Relaxed structures from a DFT study of these cases:
- the reaction Zr(C2H5)3* + F* + C2H6(g) → Zr(C2H5)4* + HF(g) at a top Zr atom (originally bonded to already come out onto the surface, 6.4 Å from its site, and has 6 F) on fluorinated monoclinic ZrO2(-111), with 18.0 F per nm²
- the reaction Zr(C2H5)4* → Zr vacancy + Zr(C2H5)4(g) at a top Zr atom (originally bonded to already come out onto the surface, 6.4 Å from its site, and has 6 F) on fluorinated monoclinic ZrO2(-111), with 18.0 F per nm²
- the reaction Zr* + 4 F* → Zr vacancy + ZrF4(g) at a top Zr atom (originally bonded to already come out onto the surface, 6.4 Å from its site, and has 6 F) on fluorinated monoclinic ZrO2(-111), with 18.0 F per nm²
- the reaction Zr* + 4 F* + 4 C2H6(g) → Zr vacancy + Zr(C2H5)4(g) + 4 HF(g) at a top Zr atom (originally bonded to already come out onto the surface, 6.4 Å from its site, and has 6 F) on fluorinated monoclinic ZrO2(-111), with 18.0 F per nm²
- the reaction Zr(C2H5)3* + F* + Zn(C2H5)2(g) → Zr(C2H5)4* + ZnF(C2H5)(g) at a top Zr atom (originally bonded to already come out onto the surface, 6.4 Å from its site, and has 6 F) on fluorinated monoclinic ZrO2(-111), with 18.0 F per nm²
- the reaction Zr* + 4 F* + 4 Zn(C2H5)2(g) → Zr vacancy + Zr(C2H5)4(g) + 4 ZnF(C2H5)(g) at a top Zr atom (originally bonded to already come out onto the surface, 6.4 Å from its site, and has 6 F) on fluorinated monoclinic ZrO2(-111), with 18.0 F per nm²
- a top Zr atom (originally bonded to already come out onto the surface, 6.4 Å from its site, and has 6 F) carrying 3 C2H5 (the surface has 3 F fewer) on fluorinated monoclinic ZrO2(-111), with 18.0 F per nm²
- a top Zr atom (originally bonded to already come out onto the surface, 6.4 Å from its site, and has 6 F) carrying 4 C2H5 (the surface has 4 F fewer) on fluorinated monoclinic ZrO2(-111), with 18.0 F per nm²

They can include metastable forms and reference structures, such as a clean host or a free molecule. Learned potentials proposed many of the starting structures, and made any amorphous part.

A slab (C8F44H20O48Zr36), relaxed in r2SCAN+rVV10 with the first 48 atoms held:
156
Lattice="11.9703 0 0 -4.9808 11.1149 0 0 0 30" pbc="T T F"
F 9.416 1.998 6.005
F 3.769 5.708 6.004
F -1.879 9.416 6
F 6.556 1.361 6.582
F 0.907 5.067 6.582
F 7.224 8.771 6.582
F 2.499 2.951 6.812
F 8.819 6.657 6.812
F 3.168 10.36 6.813
F -0.054 2.424 6.918
F 6.268 6.127 6.92
F 0.618 9.832 6.919
F 1.662 0.015 7.116
F 7.983 3.722 7.116
F 2.332 7.427 7.116
F 10.669 0.321 7.457
F 5.018 4.027 7.457
F -0.633 7.733 7.457
Zr 9.733 2.516 7.792
Zr 4.082 6.221 7.793
Zr -1.568 9.925 7.79
O 4.276 0.652 7.855
O -1.375 4.358 7.854
O 4.945 8.062 7.856
Zr 6.382 0.217 8.083
Zr 0.73 3.923 8.081
Zr 7.05 7.628 8.082
Zr 3.832 2.529 8.253
Zr -1.818 6.235 8.253
Zr 4.502 9.94 8.254
F 8.421 0.907 8.529
F 2.77 4.612 8.528
F -2.88 8.319 8.529
Zr 0.496 0.382 8.725
Zr 6.815 4.087 8.724
Zr 1.165 7.793 8.724
F 1.828 2.098 8.913
F 8.149 5.802 8.914
F 2.499 9.507 8.915
O 5.924 2.207 8.965
O 0.273 5.912 8.964
O 6.593 9.617 8.966
O -0.662 2.122 9.224
O 5.658 5.827 9.225
O 0.008 9.533 9.225
O 8.57 3.279 9.473
O 2.92 6.984 9.473
O -2.73 10.69 9.473
O 3.832 2.973 10.215
O -1.805 6.615 10.208
O 4.533 10.396 10.168
O 6.595 0.252 10.487
O 0.984 3.914 10.522
O 7.36 7.648 10.504
O 0.239 0.281 10.813
O 6.543 4.013 10.836
O 0.881 7.7 10.839
Zr 5.507 2.043 11.139
Zr -0.062 5.702 11.133
Zr 6.232 9.414 11.108
O 4.931 7.865 11.199
Zr -0.314 2.288 11.344
Zr 6.039 6.076 11.322
O 4.213 0.477 11.388
Zr 0.371 9.775 11.366
O 9.66 1.741 11.524
Zr 8.599 3.563 11.542
O -1.352 4.106 11.523
Zr 2.965 7.247 11.533
O 4.1 5.439 11.585
O -1.592 9.167 11.596
Zr -2.721 10.97 11.575
Zr 8.377 0.162 11.653
Zr -2.863 7.58 11.74
Zr 2.763 3.885 11.801
O 8.123 5.624 12.039
O 2.441 9.338 11.973
O 1.751 1.97 12.108
O 7.268 1.995 12.318
O 1.708 5.67 12.311
O -4.006 9.382 12.378
O 5.132 10.324 12.602
O -1.133 6.639 12.653
O 4.488 2.945 12.754
O -0.405 1.449 13.374
O 6.112 6.439 13.385
O 0.522 10.148 13.424
O 3.507 7.675 13.545
O 8.672 3.724 13.708
O 8.097 0.089 13.784
O -2.53 11.083 13.771
O -3.177 7.386 13.887
O 2.338 3.676 14.008
F 0.94 7.533 14.023
Zr 2.312 9.275 14.118
Zr 7.811 5.556 14.155
Zr 1.377 1.749 14.261
F 0.041 5.019 14.306
Zr 10.337 0.02 14.405
F 6.356 3.89 14.399
Zr 7.797 2.076 14.509
F 6.38 8.856 14.529
Zr -1.103 6.879 14.619
F 5.691 1.441 14.727
Zr 4.341 3.413 14.722
Zr -3.435 9.308 14.76
O 4.021 5.376 14.904
O -1.361 8.828 14.935
Zr 1.906 5.648 14.993
Zr 4.938 7.24 15.026
Zr -0.615 10.768 15.203
O 9.501 1.51 15.285
F 4.147 9.514 15.302
F -4.716 11.012 15.304
F 3.315 1.714 15.379
F -2.469 5.602 15.49
F 6.677 6.04 15.776
F 2.748 7.39 15.828
F 1.242 9.759 15.784
F 0.603 2.454 15.855
F 0.256 6.564 16.146
F -2.464 10.568 16.208
F 7.379 2.649 16.431
F 8.186 8.339 16.369
F 2.064 4.631 16.573
F 4.957 3.353 16.669
F 5.147 7.702 16.863
H 9.735 3.569 17.176
C 4.883 0.255 17.311
H 5.919 0.624 17.317
H 4.215 1.075 17.598
H 8.331 5.554 17.893
H 0.379 9.349 18.001
C 9.564 3.769 18.235
H 4.788 5.754 18.179
Zr 6.455 3.45 18.261
H -1.285 9.855 18.325
C -0.249 10.198 18.28
C 8.31 4.621 18.464
H -1.502 4.251 18.621
H 9.502 2.793 18.731
C 5.098 5.04 18.945
H 4.209 4.417 19.163
H 0.039 10.476 19.3
H 8.235 4.915 19.524
H 6.802 1.057 19.631
H 4.32 1.607 20.042
C 6.461 2.044 19.973
H 6.346 6.492 19.96
C 5.579 5.755 20.206
C 5.123 1.929 20.71
H 7.246 2.415 20.651
H 4.769 6.285 20.718
H 6.015 5.07 20.942
H 4.817 2.886 21.139
H 5.161 1.207 21.532

A slab (C8F44H20O48Zr36), relaxed in r2SCAN+rVV10 with the first 48 atoms held:
156
Lattice="11.9703 0 0 -4.9808 11.1149 0 0 0 30" pbc="T T F"
F 9.416 1.998 6.005
F 3.769 5.708 6.004
F -1.879 9.416 6
F 6.556 1.361 6.582
F 0.907 5.067 6.582
F 7.224 8.771 6.582
F 2.499 2.951 6.812
F 8.819 6.657 6.812
F 3.168 10.36 6.813
F -0.054 2.424 6.918
F 6.268 6.127 6.92
F 0.618 9.832 6.919
F 1.662 0.015 7.116
F 7.983 3.722 7.116
F 2.332 7.427 7.116
F 10.669 0.321 7.457
F 5.018 4.027 7.457
F -0.633 7.733 7.457
Zr 9.733 2.516 7.792
Zr 4.082 6.221 7.793
Zr -1.568 9.925 7.79
O 4.276 0.652 7.855
O -1.375 4.358 7.854
O 4.945 8.062 7.856
Zr 6.382 0.217 8.083
Zr 0.73 3.923 8.081
Zr 7.05 7.628 8.082
Zr 3.832 2.529 8.253
Zr -1.818 6.235 8.253
Zr 4.502 9.94 8.254
F 8.421 0.907 8.529
F 2.77 4.612 8.528
F -2.88 8.319 8.529
Zr 0.496 0.382 8.725
Zr 6.815 4.087 8.724
Zr 1.165 7.793 8.724
F 1.828 2.098 8.913
F 8.149 5.802 8.914
F 2.499 9.507 8.915
O 5.924 2.207 8.965
O 0.273 5.912 8.964
O 6.593 9.617 8.966
O -0.662 2.122 9.224
O 5.658 5.827 9.225
O 0.008 9.533 9.225
O 8.57 3.279 9.473
O 2.92 6.984 9.473
O -2.73 10.69 9.473
O 3.836 2.981 10.205
O -1.801 6.622 10.21
O 4.521 10.395 10.172
O 6.591 0.236 10.478
O 0.994 3.914 10.524
O 7.359 7.658 10.516
O 0.246 0.279 10.798
O 6.533 4.015 10.846
O 0.887 7.709 10.835
Zr 5.527 2.044 11.143
Zr -0.066 5.694 11.139
Zr 6.205 9.424 11.103
O 4.931 7.864 11.214
Zr -0.314 2.29 11.335
Zr 0.384 9.767 11.33
O 4.211 0.467 11.374
Zr 6.053 6.069 11.359
O 9.678 1.741 11.517
O -1.339 4.11 11.52
Zr 2.967 7.255 11.533
Zr -2.707 10.977 11.522
Zr 8.584 3.557 11.587
O 4.104 5.44 11.617
O -1.598 9.171 11.624
Zr 8.373 0.196 11.693
Zr -2.874 7.544 11.733
Zr 2.771 3.878 11.785
O 2.45 9.351 11.999
O 1.782 1.944 12.101
O 8.126 5.626 12.054
O 7.267 1.975 12.287
O 1.704 5.683 12.322
O -4.004 9.416 12.389
O 5.134 10.348 12.602
O 4.426 2.882 12.744
O -1.131 6.662 12.653
O -0.343 1.414 13.334
O 6.15 6.472 13.409
O 0.544 10.195 13.386
O 3.482 7.657 13.551
O 8.715 3.74 13.675
O 8.123 0.114 13.854
O -3.193 7.369 13.901
O -2.473 11.081 13.902
O 2.328 3.704 13.982
F 0.92 7.612 13.971
F 6.289 3.907 14.116
Zr 2.348 9.297 14.14
Zr 1.378 1.813 14.265
F 0.026 5.085 14.3
Zr 7.827 5.454 14.252
Zr 10.366 0.045 14.407
F 6.367 8.895 14.494
Zr -1.1 6.954 14.61
Zr -3.492 9.293 14.575
F 5.653 1.484 14.737
Zr 4.354 3.443 14.702
Zr 7.853 2.089 14.756
O 4.017 5.399 14.899
Zr 1.914 5.72 14.906
O -1.45 8.938 14.941
Zr 4.952 7.253 15.016
Zr -0.598 10.821 14.983
O 9.694 1.643 15.176
F 4.168 9.508 15.28
F -4.625 11.047 15.299
F 3.298 1.764 15.429
F -2.402 5.686 15.511
F 1.146 9.748 15.743
F 0.543 2.517 15.815
F 6.612 6.076 15.806
F 2.744 7.443 15.819
F 7.802 3.894 16.042
F 0.274 6.666 16.102
F -3.748 8.742 16.382
F 5.24 3.483 16.538
F 2.001 4.672 16.478
H 6.834 0.361 16.731
F 5.223 7.819 16.817
C 7.499 1.218 16.869
F -0.873 10.898 16.867
H 4.219 11.019 17.192
H 6.861 1.845 17.519
C 8.706 0.75 17.682
H 9.868 4.384 17.715
H 8.246 6.499 17.677
H 9.457 1.532 17.806
H 3.532 5.874 17.876
Zr 6.786 4.115 18.076
C 8.265 5.719 18.442
C 9.65 5.059 18.551
H -1.513 5.8 18.559
H 8.423 0.388 18.675
C 3.986 5.979 18.861
H 4.433 6.97 18.907
C 5.024 4.901 19.11
H 4.539 3.904 19.165
H 7.999 6.213 19.385
H 6.193 0.985 19.549
H 9.748 4.477 19.47
H 8.334 2.427 19.639
H 3.169 5.942 19.589
C 7.33 2.834 19.799
H 5.49 5.038 20.102
C 6.371 1.757 20.303
H 5.397 2.181 20.562
H 7.456 3.62 20.564
H 6.746 1.25 21.197

A slab (C8F44H20O48Zr36), relaxed in r2SCAN+rVV10 with the first 48 atoms held:
156
Lattice="11.9703 0 0 -4.9808 11.1149 0 0 0 30" pbc="T T F"
F 9.416 1.998 6.005
F 3.769 5.708 6.004
F -1.879 9.416 6
F 6.556 1.361 6.582
F 0.907 5.067 6.582
F 7.224 8.771 6.582
F 2.499 2.951 6.812
F 8.819 6.657 6.812
F 3.168 10.36 6.813
F -0.054 2.424 6.918
F 6.268 6.127 6.92
F 0.618 9.832 6.919
F 1.662 0.015 7.116
F 7.983 3.722 7.116
F 2.332 7.427 7.116
F 10.669 0.321 7.457
F 5.018 4.027 7.457
F -0.633 7.733 7.457
Zr 9.733 2.516 7.792
Zr 4.082 6.221 7.793
Zr -1.568 9.925 7.79
O 4.276 0.652 7.855
O -1.375 4.358 7.854
O 4.945 8.062 7.856
Zr 6.382 0.217 8.083
Zr 0.73 3.923 8.081
Zr 7.05 7.628 8.082
Zr 3.832 2.529 8.253
Zr -1.818 6.235 8.253
Zr 4.502 9.94 8.254
F 8.421 0.907 8.529
F 2.77 4.612 8.528
F -2.88 8.319 8.529
Zr 0.496 0.382 8.725
Zr 6.815 4.087 8.724
Zr 1.165 7.793 8.724
F 1.828 2.098 8.913
F 8.149 5.802 8.914
F 2.499 9.507 8.915
O 5.924 2.207 8.965
O 0.273 5.912 8.964
O 6.593 9.617 8.966
O -0.662 2.122 9.224
O 5.658 5.827 9.225
O 0.008 9.533 9.225
O 8.57 3.279 9.473
O 2.92 6.984 9.473
O -2.73 10.69 9.473
O 3.824 2.963 10.214
O -1.802 6.615 10.206
O 4.526 10.39 10.171
O 6.586 0.245 10.489
O 0.98 3.899 10.522
O 7.363 7.654 10.514
O 0.248 0.284 10.803
O 6.542 4.01 10.845
O 0.882 7.708 10.832
Zr -0.058 5.691 11.133
Zr 6.212 9.42 11.107
Zr 5.505 2.058 11.156
O 4.94 7.864 11.213
Zr -0.316 2.288 11.344
Zr 6.046 6.066 11.346
Zr 0.387 9.76 11.338
O 4.217 0.476 11.439
O 9.664 1.737 11.511
O -1.346 4.105 11.537
Zr 2.967 7.249 11.538
Zr -2.711 10.975 11.534
Zr 8.595 3.557 11.569
O 4.095 5.447 11.575
O -1.604 9.173 11.595
Zr 8.375 0.167 11.672
Zr -2.864 7.554 11.721
Zr 2.768 3.895 11.808
O 8.14 5.62 12.049
O 2.45 9.34 11.991
O 1.775 1.95 12.13
O 7.265 1.976 12.322
O 1.702 5.678 12.281
O -4.007 9.415 12.382
O -1.125 6.661 12.646
O 5.144 10.347 12.607
O 4.464 2.996 12.743
O -0.386 1.438 13.356
O 6.103 6.37 13.399
O 0.51 10.056 13.398
O 3.527 7.681 13.547
O 8.664 3.702 13.696
O 8.095 0.074 13.805
O -3.196 7.379 13.877
O -2.495 11.058 13.897
O 2.307 3.703 14.033
F 0.934 7.549 14.018
Zr 7.822 5.494 14.21
Zr 2.33 9.253 14.157
Zr 1.356 1.801 14.277
F 0.039 5.07 14.314
Zr 10.34 0.035 14.424
F 6.348 3.86 14.382
F 5.537 1.413 14.457
F 6.361 8.845 14.509
Zr 7.771 2.03 14.577
Zr -1.094 6.949 14.602
Zr -3.497 9.285 14.594
Zr 4.334 3.422 14.757
O -1.454 8.914 14.94
O 3.987 5.386 14.996
Zr -0.599 10.806 14.998
Zr 1.874 5.646 15.091
Zr 4.935 7.23 15.051
O 9.561 1.575 15.216
F 4.169 9.521 15.32
F -4.655 11.039 15.293
F 3.262 1.719 15.419
F -2.395 5.658 15.455
F 0.507 2.523 15.814
F 6.732 6.231 15.768
F 2.676 7.472 15.798
F 1.216 9.93 15.769
H 7.785 3.789 16.176
F 0.227 6.621 16.157
F 7.094 1.478 16.356
F -3.747 8.774 16.403
F 5.15 3.195 16.529
F 1.986 4.623 16.653
H 10.186 3.739 16.832
F -1.012 10.815 16.849
F 5.036 7.64 16.898
C 8.021 3.941 17.271
H 7.884 5.012 17.428
C 9.444 3.509 17.603
H 9.523 2.43 17.788
H 4.296 4.885 18.271
H 2.792 11.074 18.297
H 3.767 2.332 18.519
Zr 6.545 2.527 18.451
H 9.764 4.012 18.516
H 0.348 10.581 18.899
C 7.254 0.497 19.1
C 4.454 2.894 19.171
C 4.079 4.374 19.218
H 3.018 4.549 19.424
C 1.119 10.765 19.652
H 8.001 0.675 19.886
H 4.648 4.899 19.989
H 1.452 9.783 20.009
H 7.303 4.698 20.065
H 4.367 2.438 20.166
H 8.479 3.404 20.207
C 7.402 3.614 20.21
H 5.607 0.138 20.497
C 6.805 3.195 21.559
H 6.813 2.108 21.691
H 5.769 3.521 21.661
H 7.359 3.617 22.404

A slab (C8F44H20O48Zr36), relaxed in r2SCAN+rVV10 with the first 48 atoms held:
156
Lattice="11.9703 0 0 -4.9808 11.1149 0 0 0 30" pbc="T T F"
F 9.416 1.998 6.005
F 3.769 5.708 6.004
F -1.879 9.416 6
F 6.556 1.361 6.582
F 0.907 5.067 6.582
F 7.224 8.771 6.582
F 2.499 2.951 6.812
F 8.819 6.657 6.812
F 3.168 10.36 6.813
F -0.054 2.424 6.918
F 6.268 6.127 6.92
F 0.618 9.832 6.919
F 1.662 0.015 7.116
F 7.983 3.722 7.116
F 2.332 7.427 7.116
F 10.669 0.321 7.457
F 5.018 4.027 7.457
F -0.633 7.733 7.457
Zr 9.733 2.516 7.792
Zr 4.082 6.221 7.793
Zr -1.568 9.925 7.79
O 4.276 0.652 7.855
O -1.375 4.358 7.854
O 4.945 8.062 7.856
Zr 6.382 0.217 8.083
Zr 0.73 3.923 8.081
Zr 7.05 7.628 8.082
Zr 3.832 2.529 8.253
Zr -1.818 6.235 8.253
Zr 4.502 9.94 8.254
F 8.421 0.907 8.529
F 2.77 4.612 8.528
F -2.88 8.319 8.529
Zr 0.496 0.382 8.725
Zr 6.815 4.087 8.724
Zr 1.165 7.793 8.724
F 1.828 2.098 8.913
F 8.149 5.802 8.914
F 2.499 9.507 8.915
O 5.924 2.207 8.965
O 0.273 5.912 8.964
O 6.593 9.617 8.966
O -0.662 2.122 9.224
O 5.658 5.827 9.225
O 0.008 9.533 9.225
O 8.57 3.279 9.473
O 2.92 6.984 9.473
O -2.73 10.69 9.473
O 3.839 2.977 10.206
O -1.798 6.626 10.201
O 4.517 10.384 10.198
O 6.627 0.251 10.522
O 0.996 3.915 10.533
O 7.348 7.66 10.52
O 0.241 0.282 10.811
O 6.535 4.005 10.842
O 0.898 7.715 10.836
Zr -0.057 5.698 11.135
Zr 5.512 2.046 11.159
O 4.927 7.864 11.24
Zr 6.191 9.44 11.151
O 4.218 0.458 11.326
Zr 0.4 9.772 11.331
Zr -0.323 2.293 11.351
Zr 6.053 6.074 11.359
O 9.662 1.745 11.495
Zr 8.593 3.576 11.529
O -1.35 4.119 11.476
Zr 2.97 7.252 11.539
Zr -2.698 10.97 11.516
O 4.104 5.434 11.617
O -1.583 9.163 11.612
Zr 8.42 0.174 11.747
Zr -2.872 7.543 11.717
Zr 2.777 3.874 11.793
O 8.12 5.623 12.045
O 2.473 9.346 12.036
O 1.752 1.939 12.095
O 1.701 5.687 12.333
O 7.273 1.988 12.363
O -3.987 9.404 12.376
O -1.143 6.64 12.637
O 4.397 2.841 12.738
O 5.186 10.354 12.699
O -0.432 1.572 13.407
O 6.149 6.481 13.402
O 0.554 10.211 13.376
O 8.746 3.72 13.606
O 3.428 7.599 13.574
O -2.417 11.089 13.802
O 8.147 0.155 13.922
O -3.194 7.359 13.889
F 0.874 7.649 13.937
O 2.314 3.722 13.983
F 6.244 3.954 13.998
Zr 1.382 1.825 14.223
Zr 2.324 9.289 14.165
F 0.027 5.096 14.302
Zr 7.804 5.469 14.257
Zr 7.766 2.222 14.535
Zr -3.445 9.296 14.528
Zr 10.336 0.126 14.603
Zr -1.119 6.944 14.596
F 6.413 8.863 14.567
F 5.69 1.503 14.708
Zr 4.331 3.491 14.747
O 4.012 5.452 14.921
Zr 1.919 5.793 14.857
O -1.413 8.942 14.86
Zr 4.963 7.282 15.017
Zr -0.606 10.863 14.957
F -4.502 11.073 15.076
F 4.162 9.454 15.244
O 9.533 1.752 15.341
F 3.294 1.729 15.369
F -2.428 5.673 15.497
F 7.74 3.829 15.842
F 6.715 6.234 15.793
F 2.604 7.574 15.791
F 1.199 9.991 15.76
F 0.565 2.406 15.871
F 0.241 6.698 16.085
F 1.983 4.745 16.435
F -3.671 8.857 16.378
F 5.069 3.338 16.501
H 6.943 1.435 16.551
H 6.067 9.804 16.728
H -1.075 4.061 16.757
F -1.116 10.784 16.796
F 5.007 7.635 16.891
C 5.772 10.8 17.058
H 0.902 0.037 17.418
C 7.484 1.482 17.521
Zr 9.757 1.767 17.569
H 4.9 10.537 17.69
C -1.399 3.802 17.774
C -0.042 0.178 17.938
H 2.511 10.428 17.914
H 7.043 2.385 17.964
H 9.645 4.378 17.956
H 5.939 0.077 18.213
H -0.033 1.251 18.209
C 7.02 0.228 18.282
H 0.611 3.619 18.578
H -0.053 5.23 18.743
C -0.313 4.167 18.781
H 6.991 10.748 18.882
H 7.271 0.315 19.338
C 9.599 1.423 19.794
H -0.619 3.941 19.805
H 9.397 0.398 20.124
H 10.641 1.631 20.093
H 8.877 3.45 20.195
H 7.625 2.223 20.295
C 8.678 2.42 20.505
H 8.797 2.393 21.593

A slab (C8F44H20O48Zr36), relaxed in r2SCAN+rVV10 with the first 48 atoms held:
156
Lattice="11.9703 0 0 -4.9808 11.1149 0 0 0 30" pbc="T T F"
F 9.416 1.998 6.005
F 3.769 5.708 6.004
F -1.879 9.416 6
F 6.556 1.361 6.582
F 0.907 5.067 6.582
F 7.224 8.771 6.582
F 2.499 2.951 6.812
F 8.819 6.657 6.812
F 3.168 10.36 6.813
F -0.054 2.424 6.918
F 6.268 6.127 6.92
F 0.618 9.832 6.919
F 1.662 0.015 7.116
F 7.983 3.722 7.116
F 2.332 7.427 7.116
F 10.669 0.321 7.457
F 5.018 4.027 7.457
F -0.633 7.733 7.457
Zr 9.733 2.516 7.792
Zr 4.082 6.221 7.793
Zr -1.568 9.925 7.79
O 4.276 0.652 7.855
O -1.375 4.358 7.854
O 4.945 8.062 7.856
Zr 6.382 0.217 8.083
Zr 0.73 3.923 8.081
Zr 7.05 7.628 8.082
Zr 3.832 2.529 8.253
Zr -1.818 6.235 8.253
Zr 4.502 9.94 8.254
F 8.421 0.907 8.529
F 2.77 4.612 8.528
F -2.88 8.319 8.529
Zr 0.496 0.382 8.725
Zr 6.815 4.087 8.724
Zr 1.165 7.793 8.724
F 1.828 2.098 8.913
F 8.149 5.802 8.914
F 2.499 9.507 8.915
O 5.924 2.207 8.965
O 0.273 5.912 8.964
O 6.593 9.617 8.966
O -0.662 2.122 9.224
O 5.658 5.827 9.225
O 0.008 9.533 9.225
O 8.57 3.279 9.473
O 2.92 6.984 9.473
O -2.73 10.69 9.473
O 3.844 2.942 10.212
O -1.805 6.665 10.201
O 4.525 10.408 10.197
O 6.664 0.234 10.549
O 1.008 3.935 10.534
O 7.34 7.629 10.55
O 0.231 0.312 10.821
O 6.555 4.005 10.821
O 0.899 7.708 10.846
Zr 5.558 2.025 11.143
Zr 6.203 9.435 11.149
Zr -0.105 5.739 11.169
O 4.913 7.861 11.243
Zr -0.255 2.357 11.28
O -1.405 4.154 11.315
Zr 6.04 6.074 11.343
O 4.253 0.466 11.353
Zr 0.411 9.771 11.357
Zr 8.619 3.541 11.483
Zr 2.967 7.242 11.523
Zr -2.685 10.983 11.53
O 9.759 1.748 11.629
O 4.081 5.429 11.566
O -1.566 9.163 11.6
Zr 8.466 0.146 11.805
Zr 2.801 3.855 11.805
Zr -2.84 7.568 11.778
O 1.769 1.902 12.087
O 8.102 5.567 12.101
O 2.495 9.304 12.061
O 7.341 1.999 12.338
O -3.967 9.411 12.313
O 1.676 5.662 12.36
O 4.548 2.95 12.717
O -1.179 6.612 12.692
O 5.15 10.266 12.695
F -0.203 2.789 13.34
O 6.056 6.466 13.402
O 0.523 10.093 13.402
O 3.308 7.399 13.618
F 8.831 3.718 13.688
O 2.658 0.012 13.784
O -3.269 7.455 13.935
O 8.096 0.038 13.986
O 2.466 3.733 13.955
F 0.796 7.576 14.13
O 0.193 0.19 14.227
Zr 7.695 5.543 14.19
Zr 2.227 9.188 14.185
Zr 1.418 1.811 14.283
F 0.058 5.243 14.547
Zr -3.513 9.499 14.501
Zr 7.575 2.046 14.633
O 6.534 3.888 14.586
Zr 2.065 5.741 14.635
Zr 4.546 3.337 14.724
F 6.377 8.854 14.724
Zr 5.287 10.927 14.743
O 5.651 1.457 14.805
F 9.751 1.755 14.779
Zr -1.233 6.984 14.769
O -1.522 8.987 14.941
O 4.136 5.336 15.058
Zr -0.564 10.884 15.069
Zr 4.912 7.195 15.158
F 4.065 9.242 15.263
F 3.248 1.72 15.392
F 9.393 5.539 15.444
F 6.795 6.379 15.82
F 2.594 7.408 15.844
F 1.223 9.889 15.812
F 0.676 2.431 15.907
F -3.683 9.94 16.343
F 7.797 2.073 16.515
F 1.82 5.009 16.454
F -0.347 6.959 16.47
H 3.421 3.517 16.64
F 5.528 10.872 16.617
H 5.239 3.457 16.892
F -0.89 10.934 16.934
F 4.962 7.54 17.019
C 4.226 3.465 17.404
H -0.42 4.214 17.617
H 4.131 2.476 17.857
H 4.47 5.531 17.993
H 1.574 7.916 18.044
H -0.097 1.911 18.404
C 4.036 4.594 18.361
H 1.525 2.544 18.477
C -0.019 4.107 18.632
Zr 1.85 5.299 18.846
C 0.505 2.691 18.878
C 1.666 7.5 19.057
H -0.806 4.382 19.34
H 4.489 4.373 19.33
H 3.774 7.979 19.384
H 0.691 7.684 19.538
C 2.795 8.194 19.824
H 2.69 9.284 19.834
H 0.565 2.47 19.945
H 2.83 7.868 20.866
C 2.093 4.783 20.995
H 2.44 3.752 21.134
H 2.943 5.424 21.287
H 0.059 4.393 21.671
H 0.502 6.092 21.735
C 0.883 5.077 21.885
H 1.111 4.981 22.952
